Relaxed structures from a DFT study of these cases:
- HfCl4 adsorbed on a full inhibitor layer of bis(dimethylamino)dimethylsilane (bound by SiMe2(NMe2)2 + H* → SiC4H12N* + C2H7N; 2.0 per nm²) on β-Si3N4(0001) with 6.0 OH and 6.0 NH per nm²
- the reaction O-H* + HfCl4 → O-HfCl3* + HCl at a full inhibitor layer of bis(dimethylamino)dimethylsilane (bound by SiMe2(NMe2)2 + H* → SiC4H12N* + C2H7N; 2.0 per nm²) on β-Si3N4(0001) with 6.0 OH and 6.0 NH per nm²
- the reaction O-[C4H12NSi]* + HfCl4 → O-HfCl3* + [C4H12NSi]Cl at a full inhibitor layer of bis(dimethylamino)dimethylsilane (bound by SiMe2(NMe2)2 + H* → SiC4H12N* + C2H7N; 2.0 per nm²) on β-Si3N4(0001) with 6.0 OH and 6.0 NH per nm²
- HfCl4 adsorbed on a full inhibitor layer of bis(dimethylamino)dimethylsilane (bound by SiMe2(NMe2)2 + H* → SiC4H12N* + C2H7N; 2.0 per nm²), less one molecule per cell, on β-Si3N4(0001) with 6.0 OH and 6.0 NH per nm²
- the reaction O-H* + HfCl4 → O-HfCl3* + HCl at a full inhibitor layer of bis(dimethylamino)dimethylsilane (bound by SiMe2(NMe2)2 + H* → SiC4H12N* + C2H7N; 2.0 per nm²), less one molecule per cell, on β-Si3N4(0001) with 6.0 OH and 6.0 NH per nm²
- the reaction O-[C4H12NSi]* + HfCl4 → O-HfCl3* + [C4H12NSi]Cl at a full inhibitor layer of bis(dimethylamino)dimethylsilane (bound by SiMe2(NMe2)2 + H* → SiC4H12N* + C2H7N; 2.0 per nm²), less one molecule per cell, on β-Si3N4(0001) with 6.0 OH and 6.0 NH per nm²

They can include metastable forms and reference structures, such as a clean host or a free molecule. Learned potentials proposed many of the starting structures, and made any amorphous part.

A slab (C12H69N63O9Si48), relaxed in r2SCAN+rVV10 with the first 60 atoms held:
201
Lattice="13.1581 0 0 -6.5791 11.3953 0 0 0 25" pbc="T T F"
H 10.907 0.976 6
H 6.859 1.361 6
H 1.971 1.461 6
H 4.328 4.775 6
H 0.28 5.159 6
H 8.55 5.26 6
H -2.251 8.573 6
H 6.859 8.958 6
H 1.971 9.058 6
H 4.546 1.866 6.36
H -0.657 2.727 6.36
H 9.269 3.005 6.359
H -2.033 5.664 6.36
H 5.922 6.525 6.36
H 2.689 6.803 6.359
H 4.546 9.463 6.36
H -0.657 10.323 6.36
H -3.89 10.602 6.359
N 8.772 0 7.197
Si 10.487 0.212 7.197
Si 7.731 1.379 7.197
Si 1.52 2.207 7.197
N -0.203 2.392 7.197
N 4.609 2.426 7.197
N 8.752 2.779 7.197
N 2.193 3.798 7.197
Si 3.908 4.011 7.197
Si 1.152 5.177 7.197
Si 8.099 6.006 7.197
N -1.97 6.225 7.197
N 6.376 6.191 7.197
N 2.173 6.577 7.197
N -4.386 7.597 7.197
Si -2.672 7.809 7.197
Si 7.731 8.975 7.197
Si 1.52 9.804 7.197
N -0.203 9.989 7.197
N 4.609 10.023 7.197
N -4.406 10.375 7.197
N 4.386 0 8.649
N 10.985 1.02 8.649
N 1.97 1.372 8.649
N 6.783 1.406 8.649
Si 5.059 1.591 8.649
Si -1.152 2.42 8.649
Si 9.251 3.586 8.649
N -2.193 3.799 8.649
N 4.406 4.818 8.649
N 0.203 5.205 8.649
N 8.549 5.171 8.649
Si -1.52 5.389 8.649
Si 5.427 6.218 8.649
Si 2.672 7.384 8.649
N 4.386 7.597 8.649
N -2.173 8.617 8.649
N 1.97 8.969 8.649
N 6.782 9.003 8.649
Si 5.059 9.188 8.649
Si -1.152 10.017 8.649
Si -3.908 11.183 8.649
N 8.771 0 10.115
Si 10.49 0.2 10.104
Si 7.737 1.388 10.098
Si 1.505 2.21 10.092
N -0.221 2.392 10.1
N 4.618 2.411 10.104
N 8.759 2.792 10.102
N 2.191 3.799 10.118
Si 3.911 3.997 10.102
Si 1.161 5.188 10.094
Si 8.093 6.009 10.102
N -1.965 6.214 10.097
N 6.363 6.186 10.104
N 2.188 6.585 10.095
N -4.389 7.602 10.117
Si -2.67 7.8 10.096
Si 7.736 8.99 10.097
Si 1.508 9.807 10.092
N -0.218 9.986 10.096
N 4.612 10.005 10.102
N -4.393 10.387 10.097
N 1.974 1.385 11.531
N 6.795 1.395 11.543
N 0.216 5.226 11.541
N -2.175 8.603 11.55
N 1.971 8.974 11.531
N 6.791 9.031 11.546
N 10.977 1 11.56
Si 5.083 1.584 11.568
Si -1.166 2.4 11.567
Si 9.241 3.602 11.567
N 4.397 4.799 11.559
N 8.576 5.201 11.554
Si -1.503 5.379 11.552
Si 5.426 6.191 11.572
Si 2.67 7.395 11.554
Si 5.069 9.18 11.567
Si -1.154 10.003 11.562
Si -3.907 11.204 11.552
N -2.193 3.797 11.66
N 4.39 7.586 11.674
N -2.191 11.392 11.669
N -0.139 2.386 12.923
N 8.697 2.746 12.935
N 6.448 6.162 12.941
N -0.139 9.983 12.929
Si 10.474 0.238 13.034
Si 7.726 1.351 13.014
Si 1.541 2.21 12.995
N 4.585 2.45 12.984
Si 3.898 4.022 13.023
Si 1.139 5.132 13.005
Si 8.13 6.017 13.014
N -1.996 6.247 12.975
N 2.165 6.521 12.959
Si -2.683 7.827 13.002
Si 7.72 8.956 13.006
Si 1.545 9.813 12.989
N 4.568 10.04 12.983
N -4.406 10.336 12.96
N 2.196 3.789 13.149
N -4.384 7.611 13.128
N 2.196 11.389 13.148
H 4.113 1.827 13.641
H -2.502 5.606 13.584
H 2.95 6.422 13.6
H 4.059 9.416 13.61
H -3.625 10.247 13.607
H -0.565 10.408 13.744
H -0.599 2.699 13.769
H 9.081 3.092 13.807
H 5.981 6.457 13.788
H -0.614 5.726 14.117
H 1.874 8 14.135
H 5.978 9.556 14.145
H 1.868 0.423 14.18
H 6.042 1.988 14.229
O 10.978 1.065 14.328
O 6.767 1.348 14.34
O 2.076 1.368 14.294
O 4.34 4.917 14.307
O 0.146 5.14 14.307
O -2.226 8.691 14.305
O 2.074 8.947 14.279
O 6.75 8.981 14.324
O 8.699 5.239 14.361
H 9.066 5.874 15.01
H -0.035 7.01 15.898
Si -2.065 8.457 15.928
Si 11.038 0.989 15.983
H 11.129 3.436 16.05
Si 4.255 4.893 15.967
H 1.803 5.359 16.044
H 0.367 8.717 15.999
H 6.612 11.135 16.01
H 0.291 1.47 16.1
H 6.675 5.348 16.057
H 2.755 6.838 16.131
H 5.75 6.844 16.139
H 8.223 8.341 16.115
H 1.489 10.661 16.13
H 9.458 2.906 16.204
H 3.447 9.093 16.319
H -1.791 10.866 16.266
N -3.177 7.205 16.445
C -0.335 7.958 16.35
H -3.497 10.436 16.4
C -0.352 0.662 16.456
C 10.483 2.684 16.515
C 2.71 5.797 16.465
C 5.782 5.807 16.488
H 8.296 0.948 16.586
N 4.259 3.313 16.625
H 5.494 1.606 16.713
H 2.165 3.137 16.709
H 6.357 3.135 16.657
C -2.484 10.115 16.66
N 3.467 11.175 16.673
H 3.028 1.609 16.754
C 2.031 11.325 16.814
C 8.667 7.695 16.874
H 5.001 9.747 16.869
H -1.734 5.779 17.032
H 7.993 6.851 17.02
C 3.919 9.832 16.979
C 3.058 2.648 17.097
C 5.471 2.644 17.06
H 9.754 5.356 17.413
C -2.688 6.183 17.37
H -0.21 7.863 17.432
H -0.238 0.586 17.54
H 10.541 2.815 17.597
H 2.606 5.812 17.553
H 5.893 5.825 17.575
H -2.4 10.13 17.749
H -4.441 8.248 17.823
H 1.716 11.088 17.84
H 3.665 9.563 18.014
H 3.005 2.647 18.196
H 5.553 2.63 18.157
H -2.56 6.563 18.395

A slab (C12Cl4H69HfN63O9Si48), relaxed in r2SCAN+rVV10 with the first 60 atoms held:
206
Lattice="13.1581 0 0 -6.5791 11.3953 0 0 0 27.5" pbc="T T F"
H 10.907 0.976 6
H 6.859 1.361 6
H 1.971 1.461 6
H 4.328 4.775 6
H 0.28 5.159 6
H 8.55 5.26 6
H -2.251 8.573 6
H 6.859 8.958 6
H 1.971 9.058 6
H 4.546 1.866 6.36
H -0.657 2.727 6.36
H 9.269 3.005 6.359
H -2.033 5.664 6.36
H 5.922 6.525 6.36
H 2.689 6.803 6.359
H 4.546 9.463 6.36
H -0.657 10.323 6.36
H -3.89 10.602 6.359
N 8.772 0 7.197
Si 10.487 0.212 7.197
Si 7.731 1.379 7.197
Si 1.52 2.207 7.197
N -0.203 2.392 7.197
N 4.609 2.426 7.197
N 8.752 2.779 7.197
N 2.193 3.798 7.197
Si 3.908 4.011 7.197
Si 1.152 5.177 7.197
Si 8.099 6.006 7.197
N -1.97 6.225 7.197
N 6.376 6.191 7.197
N 2.173 6.577 7.197
N -4.386 7.597 7.197
Si -2.672 7.809 7.197
Si 7.731 8.975 7.197
Si 1.52 9.804 7.197
N -0.203 9.989 7.197
N 4.609 10.023 7.197
N -4.406 10.375 7.197
N 4.386 0 8.649
N 10.985 1.02 8.649
N 1.97 1.372 8.649
N 6.783 1.406 8.649
Si 5.059 1.591 8.649
Si -1.152 2.42 8.649
Si 9.251 3.586 8.649
N -2.193 3.799 8.649
N 4.406 4.818 8.649
N 0.203 5.205 8.649
N 8.549 5.171 8.649
Si -1.52 5.389 8.649
Si 5.427 6.218 8.649
Si 2.672 7.384 8.649
N 4.386 7.597 8.649
N -2.173 8.617 8.649
N 1.97 8.969 8.649
N 6.782 9.003 8.649
Si 5.059 9.188 8.649
Si -1.152 10.017 8.649
Si -3.908 11.183 8.649
N 8.773 0 10.115
Si 10.492 0.206 10.125
Si 7.737 1.384 10.095
Si 1.501 2.207 10.095
N -0.227 2.384 10.11
N 4.612 2.41 10.1
N 8.767 2.785 10.098
N 2.189 3.796 10.118
Si 3.909 3.997 10.099
Si 1.164 5.188 10.091
Si 8.094 6.01 10.093
N -1.96 6.214 10.1
N 6.365 6.184 10.098
N 2.19 6.584 10.093
N -4.384 7.601 10.113
Si -2.665 7.801 10.103
Si 7.74 8.988 10.091
Si 1.508 9.808 10.091
N -0.22 9.988 10.096
N 4.621 10.014 10.102
N -4.391 10.387 10.096
N 1.963 1.383 11.539
N 6.788 1.398 11.532
N 0.222 5.219 11.539
N 8.582 5.189 11.535
Si 2.675 7.401 11.55
N 1.961 8.97 11.525
N 6.799 9.023 11.538
N 10.967 1.001 11.608
Si 5.078 1.585 11.561
Si -1.168 2.391 11.583
Si 9.252 3.592 11.558
N 4.396 4.8 11.553
Si -1.495 5.375 11.551
Si 5.421 6.195 11.561
N -2.164 8.598 11.565
Si 5.076 9.189 11.568
Si -1.152 10.004 11.566
Si -3.909 11.204 11.552
N -2.185 3.796 11.66
N 4.394 7.592 11.663
N -2.193 11.393 11.668
N 8.712 2.736 12.925
N 6.454 6.177 12.919
N 2.179 6.517 12.946
N -0.144 9.987 12.937
Si 7.717 1.355 13.004
Si 1.534 2.203 13.008
N -0.156 2.357 12.958
N 4.569 2.452 12.974
Si 3.894 4.029 13.019
Si 1.151 5.14 12.998
Si 8.132 6.022 12.97
N -1.98 6.237 12.978
Si -2.661 7.815 13.024
Si 7.735 8.944 12.985
Si 1.547 9.812 12.986
N 4.576 10.049 12.962
N -4.403 10.331 12.959
Si 10.468 0.22 13.101
N -4.363 7.598 13.102
N 2.178 11.394 13.13
N 2.19 3.784 13.161
H 4.092 1.826 13.624
H -2.484 5.599 13.591
H 2.951 6.445 13.604
H -3.621 10.238 13.606
H 4.213 9.418 13.675
H -0.539 10.481 13.729
H -0.599 2.69 13.805
H 8.966 3.171 13.802
H 6.012 6.538 13.754
H 5.997 2.035 14.13
H -0.593 5.783 14.099
H 1.885 0.401 14.154
H 1.876 8.014 14.165
O 2.076 1.348 14.296
O 6.724 1.406 14.3
O 4.361 4.932 14.283
O 0.154 5.178 14.296
O 8.695 5.204 14.305
O 6.836 8.868 14.334
O 2.088 8.958 14.267
O -2.239 8.621 14.367
H 6.108 9.499 14.422
O 10.858 0.837 14.585
H 8.847 5.813 15.038
H 10.849 3.355 15.385
H 8.481 8.048 15.708
H -1.674 11.227 15.735
H 0.528 8.957 15.82
H 9.154 3.197 15.893
Si 4.386 5.019 15.941
H 6.834 5.296 16.003
H 1.981 5.668 15.992
H 6.027 6.868 15.974
Si -1.915 8.771 15.976
H 3.042 7.076 16.077
H -3.341 10.797 16.145
C 10.157 3.48 16.219
H 0.057 7.292 16.156
Cl 4.607 9.458 16.226
H -0.178 4.638 16.283
C -2.292 10.558 16.343
C 5.978 5.856 16.386
C 2.912 6.045 16.419
C -0.169 8.337 16.385
Hf 10.587 0.34 16.499
H 2.255 3.323 16.511
H 10.144 4.535 16.516
Cl 8.271 0.253 16.645
Cl 0.013 1.412 16.736
H 3.082 1.789 16.696
N 4.337 3.481 16.685
C -4.387 7.871 16.742
H 5.534 1.748 16.825
H 6.418 3.264 16.867
N -2.948 7.687 16.868
C 3.086 2.833 17.02
H 8.25 6.975 17.097
C 5.498 2.778 17.193
H -4.766 8.715 17.341
N 10.54 2.611 17.363
C -0.326 4.546 17.359
H 0.05 8.509 17.441
H -2.092 10.801 17.391
H 6.077 5.943 17.471
H 2.796 6.088 17.506
H -1.044 5.311 17.668
Si -0.93 2.899 17.9
H 0.621 4.766 17.857
H 8.558 2.643 18.084
H 2.894 2.853 18.106
H 5.5 2.742 18.294
C -2.609 7.411 18.256
H -1.535 7.293 18.387
C 9.561 2.851 18.457
H -3.1 6.486 18.585
H 9.605 3.897 18.785
H -2.949 8.208 18.937
Cl 4.381 11.286 18.889
H 9.767 2.186 19.291
C -0.606 2.693 19.703
H 0.472 2.792 19.854
H -0.941 1.748 20.117
H -1.084 3.519 20.239

A slab (C8Cl3H57HfN62O9Si47), relaxed in r2SCAN+rVV10 with the first 60 atoms held:
187
Lattice="13.1581 0 0 -6.5791 11.3953 0 0 0 27.5" pbc="T T F"
H 10.907 0.976 6
H 6.859 1.361 6
H 1.971 1.461 6
H 4.328 4.775 6
H 0.28 5.159 6
H 8.55 5.26 6
H -2.251 8.573 6
H 6.859 8.958 6
H 1.971 9.058 6
H 4.546 1.866 6.36
H -0.657 2.727 6.36
H 9.269 3.005 6.359
H -2.033 5.664 6.36
H 5.922 6.525 6.36
H 2.689 6.803 6.359
H 4.546 9.463 6.36
H -0.657 10.323 6.36
H -3.89 10.602 6.359
N 8.772 0 7.197
Si 10.487 0.212 7.197
Si 7.731 1.379 7.197
Si 1.52 2.207 7.197
N -0.203 2.392 7.197
N 4.609 2.426 7.197
N 8.752 2.779 7.197
N 2.193 3.798 7.197
Si 3.908 4.011 7.197
Si 1.152 5.177 7.197
Si 8.099 6.006 7.197
N -1.97 6.225 7.197
N 6.376 6.191 7.197
N 2.173 6.577 7.197
N -4.386 7.597 7.197
Si -2.672 7.809 7.197
Si 7.731 8.975 7.197
Si 1.52 9.804 7.197
N -0.203 9.989 7.197
N 4.609 10.023 7.197
N -4.406 10.375 7.197
N 4.386 0 8.649
N 10.985 1.02 8.649
N 1.97 1.372 8.649
N 6.783 1.406 8.649
Si 5.059 1.591 8.649
Si -1.152 2.42 8.649
Si 9.251 3.586 8.649
N -2.193 3.799 8.649
N 4.406 4.818 8.649
N 0.203 5.205 8.649
N 8.549 5.171 8.649
Si -1.52 5.389 8.649
Si 5.427 6.218 8.649
Si 2.672 7.384 8.649
N 4.386 7.597 8.649
N -2.173 8.617 8.649
N 1.97 8.969 8.649
N 6.782 9.003 8.649
Si 5.059 9.188 8.649
Si -1.152 10.017 8.649
Si -3.908 11.183 8.649
N 8.771 0 10.116
Si 10.488 0.199 10.098
Si 7.735 1.387 10.097
Si 1.504 2.21 10.095
N -0.222 2.391 10.101
N 4.614 2.41 10.104
N 8.762 2.788 10.103
N 2.191 3.798 10.116
Si 3.911 3.997 10.102
Si 1.162 5.188 10.093
Si 8.092 6.009 10.101
N -1.963 6.215 10.097
N 6.363 6.187 10.103
N 2.188 6.587 10.095
N -4.389 7.602 10.114
Si -2.67 7.8 10.098
Si 7.737 8.989 10.097
Si 1.508 9.805 10.094
N -0.219 9.987 10.098
N 4.616 10.008 10.103
N -4.396 10.388 10.096
N 1.96 1.382 11.539
N 6.787 1.384 11.537
N 0.218 5.222 11.54
N 8.58 5.199 11.548
N 1.976 8.978 11.536
N 6.793 9.026 11.547
N 10.976 1.007 11.555
Si 5.077 1.583 11.569
Si -1.164 2.408 11.568
Si 9.24 3.6 11.57
N 4.397 4.799 11.557
Si -1.501 5.381 11.551
Si 5.427 6.189 11.573
Si 2.673 7.398 11.554
N -2.178 8.604 11.553
Si 5.074 9.179 11.566
Si -1.159 10.004 11.563
Si -3.916 11.202 11.556
N -2.193 3.8 11.659
N 4.393 7.588 11.673
N -2.199 11.392 11.67
N -0.154 2.387 12.939
N 8.691 2.742 12.938
N 6.455 6.158 12.935
N -0.145 9.973 12.928
Si 10.46 0.229 13.002
Si 7.712 1.349 13.01
Si 1.532 2.208 13.006
N 4.58 2.453 12.986
Si 3.894 4.028 13.024
Si 1.148 5.138 13.001
Si 8.137 6.016 13.009
N -1.99 6.247 12.971
N 2.17 6.524 12.952
Si -2.677 7.825 13.008
Si 7.72 8.946 13.009
Si 1.535 9.803 13
N 4.572 10.049 12.978
N -4.415 10.331 12.96
N 2.192 3.786 13.149
N -4.378 7.607 13.128
N 2.189 11.388 13.147
H 4.103 1.827 13.636
H -2.485 5.606 13.589
H 2.944 6.446 13.608
H 4.082 9.426 13.622
H -3.641 10.259 13.615
H -0.573 2.815 13.757
H 8.904 3.201 13.818
H 5.983 6.424 13.79
H -0.589 10.312 13.772
H -0.591 5.753 14.11
H 1.84 0.417 14.197
H 6.03 1.964 14.238
H 1.853 8.025 14.216
H 6.007 9.541 14.216
O 6.757 1.326 14.332
O 2.057 1.36 14.306
O 4.342 4.942 14.289
O 0.164 5.162 14.306
O 8.715 5.223 14.337
O -2.205 8.662 14.323
O 6.765 8.942 14.337
O 2.058 8.971 14.31
O 10.939 1.02 14.37
H 9.088 5.846 14.999
H 1.95 5.964 15.95
Si 4.243 4.977 15.954
Si -2.44 8.554 15.956
H -4.677 9.654 15.988
H 6.717 4.926 16.067
H -1.123 6.056 16.106
H 6.105 6.575 16.115
H 3.204 7.209 16.051
H -3.352 10.821 16.12
Hf 10.657 1.114 16.236
H 4.619 1.508 16.301
H -0.004 8.241 16.345
C 2.919 6.209 16.392
N -3.03 6.95 16.366
C -3.698 9.832 16.439
H 5.862 2.746 16.522
C 5.925 5.558 16.478
H -0.473 9.926 16.499
H 2.272 2.106 16.614
N 3.882 3.457 16.635
H -2.414 4.939 16.563
Cl 8.861 2.515 16.699
C -2.017 5.949 16.717
C -0.787 8.902 16.724
H 1.81 3.794 16.76
C 4.873 2.426 16.852
H 8.183 7.508 16.973
Cl 3.808 10.35 17.033
Cl -0.613 2.094 17.145
C 2.555 3.06 17.067
H 8.625 5.836 17.32
C 8.998 6.863 17.296
H 2.785 6.266 17.475
H -3.831 9.876 17.523
H 6.025 5.573 17.565
H -1.712 6.027 17.77
H -0.817 8.798 17.812
H 4.946 2.157 17.915
H 2.504 2.953 18.16
H -3.879 7.135 18.324

A slab (C8Cl4H58HfN62O9Si47), relaxed in r2SCAN+rVV10 with the first 60 atoms held:
189
Lattice="13.1581 0 0 -6.5791 11.3953 0 0 0 27.5" pbc="T T F"
H 10.907 0.976 6
H 6.859 1.361 6
H 1.971 1.461 6
H 4.328 4.775 6
H 0.28 5.159 6
H 8.55 5.26 6
H -2.251 8.573 6
H 6.859 8.958 6
H 1.971 9.058 6
H 4.546 1.866 6.36
H -0.657 2.727 6.36
H 9.269 3.005 6.359
H -2.033 5.664 6.36
H 5.922 6.525 6.36
H 2.689 6.803 6.359
H 4.546 9.463 6.36
H -0.657 10.323 6.36
H -3.89 10.602 6.359
N 8.772 0 7.197
Si 10.487 0.212 7.197
Si 7.731 1.379 7.197
Si 1.52 2.207 7.197
N -0.203 2.392 7.197
N 4.609 2.426 7.197
N 8.752 2.779 7.197
N 2.193 3.798 7.197
Si 3.908 4.011 7.197
Si 1.152 5.177 7.197
Si 8.099 6.006 7.197
N -1.97 6.225 7.197
N 6.376 6.191 7.197
N 2.173 6.577 7.197
N -4.386 7.597 7.197
Si -2.672 7.809 7.197
Si 7.731 8.975 7.197
Si 1.52 9.804 7.197
N -0.203 9.989 7.197
N 4.609 10.023 7.197
N -4.406 10.375 7.197
N 4.386 0 8.649
N 10.985 1.02 8.649
N 1.97 1.372 8.649
N 6.783 1.406 8.649
Si 5.059 1.591 8.649
Si -1.152 2.42 8.649
Si 9.251 3.586 8.649
N -2.193 3.799 8.649
N 4.406 4.818 8.649
N 0.203 5.205 8.649
N 8.549 5.171 8.649
Si -1.52 5.389 8.649
Si 5.427 6.218 8.649
Si 2.672 7.384 8.649
N 4.386 7.597 8.649
N -2.173 8.617 8.649
N 1.97 8.969 8.649
N 6.782 9.003 8.649
Si 5.059 9.188 8.649
Si -1.152 10.017 8.649
Si -3.908 11.183 8.649
Si 10.495 0.198 10.102
Si 7.74 1.385 10.093
Si 1.506 2.213 10.093
N -0.22 2.387 10.099
N 4.625 2.418 10.102
N 8.751 2.792 10.1
N 2.193 3.8 10.103
Si 3.91 4.003 10.099
Si 1.156 5.183 10.101
Si 8.091 6.013 10.103
N -1.959 6.209 10.101
N 6.363 6.199 10.094
N 2.18 6.587 10.095
N -4.38 7.605 10.119
Si -2.661 7.789 10.1
Si 7.739 8.991 10.101
Si 1.511 9.807 10.09
N -0.22 10.001 10.106
N 4.611 10.002 10.103
N -4.39 10.39 10.101
N 2.194 11.39 10.112
N 1.978 1.397 11.535
N 6.793 1.36 11.543
N 4.408 4.804 11.548
N 1.922 8.957 11.543
Si -1.215 10.022 11.514
N 10.974 0.995 11.556
Si 5.079 1.603 11.568
Si -1.166 2.395 11.567
Si 9.242 3.615 11.559
N 10.962 3.785 11.634
N 0.219 5.218 11.552
N 8.552 5.198 11.552
Si -1.502 5.365 11.562
Si 5.421 6.206 11.558
Si 2.666 7.384 11.556
N -2.146 8.588 11.565
N 6.801 9.029 11.552
Si 5.081 9.182 11.569
Si -3.931 11.213 11.566
N 4.378 0.014 11.659
N 4.378 7.596 11.658
N -0.145 2.384 12.923
N 8.717 2.742 12.926
N -2.02 6.224 12.94
N 6.434 6.239 12.916
Si 10.476 0.239 13.03
Si 7.741 1.375 12.999
Si 1.536 2.232 12.997
N 4.598 2.455 12.987
Si 3.907 4.03 13.017
Si 1.136 5.138 13.027
Si 8.109 6.012 13.027
N 2.158 6.539 12.976
Si -2.681 7.784 13.026
Si 7.738 8.957 13.021
Si 1.605 9.804 13.003
N -0.2 10.018 13.029
N 4.545 10.042 12.963
N -4.405 10.336 12.955
N 2.21 3.804 13.087
N -4.376 7.6 13.15
N 2.179 11.385 13.119
H 4.133 1.829 13.648
H 2.954 6.416 13.602
H -0.636 9.275 13.614
H -0.42 10.859 13.59
H 5.992 6.641 13.733
H 4.184 9.414 13.678
H -3.718 10.402 13.706
H -0.612 2.601 13.795
H 9.128 3.074 13.791
H -2.211 5.643 13.751
H 1.857 7.958 14.113
O 10.957 1.057 14.325
O 6.788 1.264 14.317
O 2.079 1.493 14.341
H 6.056 1.9 14.314
O 4.362 4.927 14.281
O -2.079 8.588 14.3
O 1.967 8.915 14.304
O 6.786 8.97 14.348
H 6.124 9.674 14.31
O 0.261 5.047 14.387
O 8.516 5.169 14.363
H 1.834 0.571 14.473
H -0.312 5.748 14.725
H 7.761 4.794 14.853
H 5.376 7.552 15.64
H 3.614 7.447 15.818
Cl -2.4 11.144 15.798
H 10.219 3.5 15.94
Si 4.584 5.183 15.903
Si 10.898 1.092 16.001
H 8.843 2.393 15.951
H 0.817 2.668 16.238
C 4.567 7.024 16.152
H 4.072 10.006 16.194
H 2.516 10.819 16.204
H 5.375 2.545 16.337
Hf -2.141 8.751 16.277
C 9.837 2.57 16.371
N 6.128 4.53 16.38
Cl -1.898 6.323 16.364
H 1.093 0.172 16.49
H 3.093 3.299 16.508
H 2.224 4.827 16.48
H -0.748 3.385 16.638
C 3.547 10.893 16.559
N -0.711 1.275 16.679
C 3.168 4.357 16.77
H 7.125 6.358 16.768
C -0.069 2.565 16.873
H 7.05 2.688 16.861
C 6.069 3.163 16.909
H 6.24 10.602 16.871
C 0.148 0.165 17.049
H 8.031 4.917 17.201
C 7.03 5.358 17.189
H 4.658 7.262 17.215
Cl -0.074 9.112 17.318
H 9.72 2.731 17.445
Cl -4.152 8.694 17.489
H 3.529 10.83 17.649
H 0.251 2.684 17.916
H 3.26 4.427 17.857
H 5.737 3.143 17.956
H 0.414 0.211 18.113
H 6.694 5.449 18.232
